Relaxed crystal structures

RePt3 (R-3m), relaxed in r2SCAN:
{"group": "R-3m", "cell": {"a": 2.786, "c": 53.912}, "sites": [["Re", "6c", 0, 0, 0.0622], ["Pt", "6c", 0, 0, 0.3555], ["Pt", "6c", 0, 0, 0.4351], ["Pt", "6c", 0, 0, 0.8117]]}

RePt3 (R-3m), relaxed in r2SCAN:
{"group": "R-3m", "cell": {"a": 2.767, "c": 54.51}, "sites": [["Re", "6c", 0, 0, 0.0624], ["Pt", "6c", 0, 0, 0.6885], ["Pt", "6c", 0, 0, 0.4355], ["Pt", "6c", 0, 0, 0.8119]]}

TcPt3 (R-3m), relaxed in r2SCAN:
{"group": "R-3m", "cell": {"a": 2.774, "c": 53.963}, "sites": [["Tc", "6c", 0, 0, 0.0622], ["Pt", "6c", 0, 0, 0.3555], ["Pt", "6c", 0, 0, 0.435], ["Pt", "6c", 0, 0, 0.8117]]}

RuPt3 (R-3m), relaxed in LDA:
{"group": "R-3m", "cell": {"a": 2.726, "c": 53.496}, "sites": [["Ru", "6c", 0, 0, 0.0621], ["Pt", "6c", 0, 0, 0.6884], ["Pt", "6c", 0, 0, 0.4354], ["Pt", "6c", 0, 0, 0.8118]]}

OsPt3 (R-3m), relaxed in r2SCAN:
{"group": "R-3m", "cell": {"a": 2.764, "c": 54.209}, "sites": [["Os", "6c", 0, 0, 0.0621], ["Pt", "6c", 0, 0, 0.6885], ["Pt", "6c", 0, 0, 0.4355], ["Pt", "6c", 0, 0, 0.8118]]}

RuPt3 (R-3m), relaxed in r2SCAN:
{"group": "R-3m", "cell": {"a": 2.756, "c": 54.159}, "sites": [["Ru", "6c", 0, 0, 0.062], ["Pt", "6c", 0, 0, 0.6885], ["Pt", "6c", 0, 0, 0.4353], ["Pt", "6c", 0, 0, 0.8117]]}

Pt3Au (R-3m), relaxed in r2SCAN:
{"group": "R-3m", "cell": {"a": 2.803, "c": 111.472}, "sites": [["Au", "6c", 0, 0, 0.3444], ["Pt", "6c", 0, 0, 0.0325], ["Pt", "6c", 0, 0, 0.7196], ["Pt", "6c", 0, 0, 0.4065], ["Pt", "6c", 0, 0, 0.0936], ["Au", "6c", 0, 0, 0.7815], ["Pt", "6c", 0, 0, 0.4695], ["Pt", "6c", 0, 0, 0.1565]]}

Pt3Ag (R-3m), relaxed in r2SCAN:
{"group": "R-3m", "cell": {"a": 2.78, "c": 112.258}, "sites": [["Ag", "6c", 0, 0, 0.3441], ["Pt", "6c", 0, 0, 0.032], ["Pt", "6c", 0, 0, 0.7193], ["Pt", "6c", 0, 0, 0.4063], ["Pt", "6c", 0, 0, 0.0936], ["Ag", "6c", 0, 0, 0.7814], ["Pt", "6c", 0, 0, 0.4693], ["Pt", "6c", 0, 0, 0.1565]]}

Pt3Ag (R-3m), relaxed in r2SCAN:
{"group": "R-3m", "cell": {"a": 2.769, "c": 28.272}, "sites": [["Pt", "3a", 0, 0, 0], ["Pt", "6c", 0, 0, 0.251], ["Ag", "3b", 0, 0, 0.5]]}

Pt3Ag (R-3m), relaxed in r2SCAN:
{"group": "R-3m", "cell": {"a": 2.781, "c": 56.097}, "sites": [["Pt", "3a", 0, 0, 0], ["Ag", "6c", 0, 0, 0.3758], ["Pt", "6c", 0, 0, 0.7515], ["Pt", "6c", 0, 0, 0.126], ["Pt", "3b", 0, 0, 0.5]]}

Pt3Ag (Cmmm), relaxed in r2SCAN:
{"group": "Cmmm", "cell": {"a": 5.592, "b": 8.068, "c": 2.766}, "sites": [["Pt", "2a", 0, 0, 0], ["Pt", "4f", 0.25, 0.25, 0.5], ["Ag", "2b", 0.5, 0, 0]]}
